Relaxed surfaces of CHf2Sb2 (P-3m1)

Miller indices refer to the conventional cell with roughly a = 3.4 Å, c = 9.3 Å. A slab's termination, or an adsorbate's site, needn't be the most stable one. Unless it was free, the lattice is the bulk crystal's, which may come from another functional.

A (0001) slab (CHf2Sb2), relaxed in r2SCAN:
5
Lattice="3.3341 0 0 -1.6671 2.8874 0 0 0 22.2219" pbc="T T F"
Sb 0 1.925 7.494
Hf 1.667 0.962 9.882
C 0 0 11.111
Hf 0 1.925 12.34
Sb 1.667 0.962 14.728
